Relaxed structures: Ti2ZnAl3

In Ti2ZnAl3, every Zn atom was replaced by Li, Ga or In. Each began in the structure of Ti2ZnAl3, and the atoms and the lattice relaxed within its symmetry.

Ti2ZnAl3 (Cmmm), relaxed in LDA (GPAW):
{"group": "Cmmm", "cell": {"a": 3.802, "b": 11.903, "c": 3.928}, "sites": [["Al", "2a", 0, 0, 0], ["Al", "4j", 0, 0.1701, 0.5], ["Ti", "4i", 0, 0.3401, 0], ["Zn", "2c", 0, 0.5, 0.5]]}

Ti2LiAl3 (Cmmm), relaxed in PBEsol (our DFT code):
{"group": "Cmmm", "cell": {"a": 3.688, "b": 12.447, "c": 4.073}, "sites": [["Al", "2a", 0, 0, 0], ["Al", "4j", 0, 0.1708, 0.5], ["Li", "2c", 0, 0.5, 0.5], ["Ti", "4i", 0, 0.3353, 0]]}

Ti2LiAl3 (Cmmm), relaxed in LDA (GPAW):
{"group": "Cmmm", "cell": {"a": 3.648, "b": 12.334, "c": 4.037}, "sites": [["Al", "2a", 0, 0, 0], ["Al", "4j", 0, 0.1706, 0.5], ["Li", "2c", 0, 0.5, 0.5], ["Ti", "4i", 0, 0.3353, 0]]}

Ti2GaAl3 (Cmmm), relaxed in PBEsol (our DFT code):
{"group": "Cmmm", "cell": {"a": 3.897, "b": 12.017, "c": 3.95}, "sites": [["Al", "2a", 0, 0, 0], ["Al", "4j", 0, 0.1737, 0.5], ["Ga", "2c", 0, 0.5, 0.5], ["Ti", "4i", 0, 0.3448, 0]]}

Ti2GaAl3 (Cmmm), relaxed in LDA (GPAW):
{"group": "Cmmm", "cell": {"a": 3.869, "b": 11.923, "c": 3.912}, "sites": [["Al", "2a", 0, 0, 0], ["Al", "4j", 0, 0.1741, 0.5], ["Ga", "2c", 0, 0.5, 0.5], ["Ti", "4i", 0, 0.3451, 0]]}

Ti2InAl3 (Cmmm), relaxed in PBEsol (our DFT code):
{"group": "Cmmm", "cell": {"a": 3.933, "b": 12.319, "c": 4.121}, "sites": [["Al", "2a", 0, 0, 0], ["Al", "4j", 0, 0.1777, 0.5], ["In", "2c", 0, 0.5, 0.5], ["Ti", "4i", 0, 0.3395, 0]]}

Ti2InAl3 (Cmmm), relaxed in LDA (GPAW):
{"group": "Cmmm", "cell": {"a": 3.895, "b": 12.199, "c": 4.074}, "sites": [["Al", "2a", 0, 0, 0], ["Al", "4j", 0, 0.1776, 0.5], ["In", "2c", 0, 0.5, 0.5], ["Ti", "4i", 0, 0.3396, 0]]}

Ti2LiAl3 (Cmmm), held on the lattice of Ti2ZnAl3, relaxed in r2SCAN (our DFT code):
{"group": "Cmmm", "cell": {"a": 3.861, "b": 12.043, "c": 3.993}, "sites": [["Al", "2a", 0, 0, 0], ["Al", "4j", 0, 0.1706, 0.5], ["Li", "2c", 0, 0.5, 0.5], ["Ti", "4i", 0, 0.3376, 0]]}

Ti2LiAl3 (Cmmm), held on the lattice of Ti2ZnAl3, relaxed in PBEsol (our DFT code):
{"group": "Cmmm", "cell": {"a": 3.842, "b": 12.012, "c": 3.972}, "sites": [["Al", "2a", 0, 0, 0], ["Al", "4j", 0, 0.17, 0.5], ["Li", "2c", 0, 0.5, 0.5], ["Ti", "4i", 0, 0.337, 0]]}

Ti2LiAl3 (Cmmm), held on the lattice of Ti2ZnAl3, relaxed in LDA (GPAW):
{"group": "Cmmm", "cell": {"a": 3.802, "b": 11.903, "c": 3.929}, "sites": [["Al", "2a", 0, 0, 0], ["Al", "4j", 0, 0.1698, 0.5], ["Li", "2c", 0, 0.5, 0.5], ["Ti", "4i", 0, 0.337, 0]]}
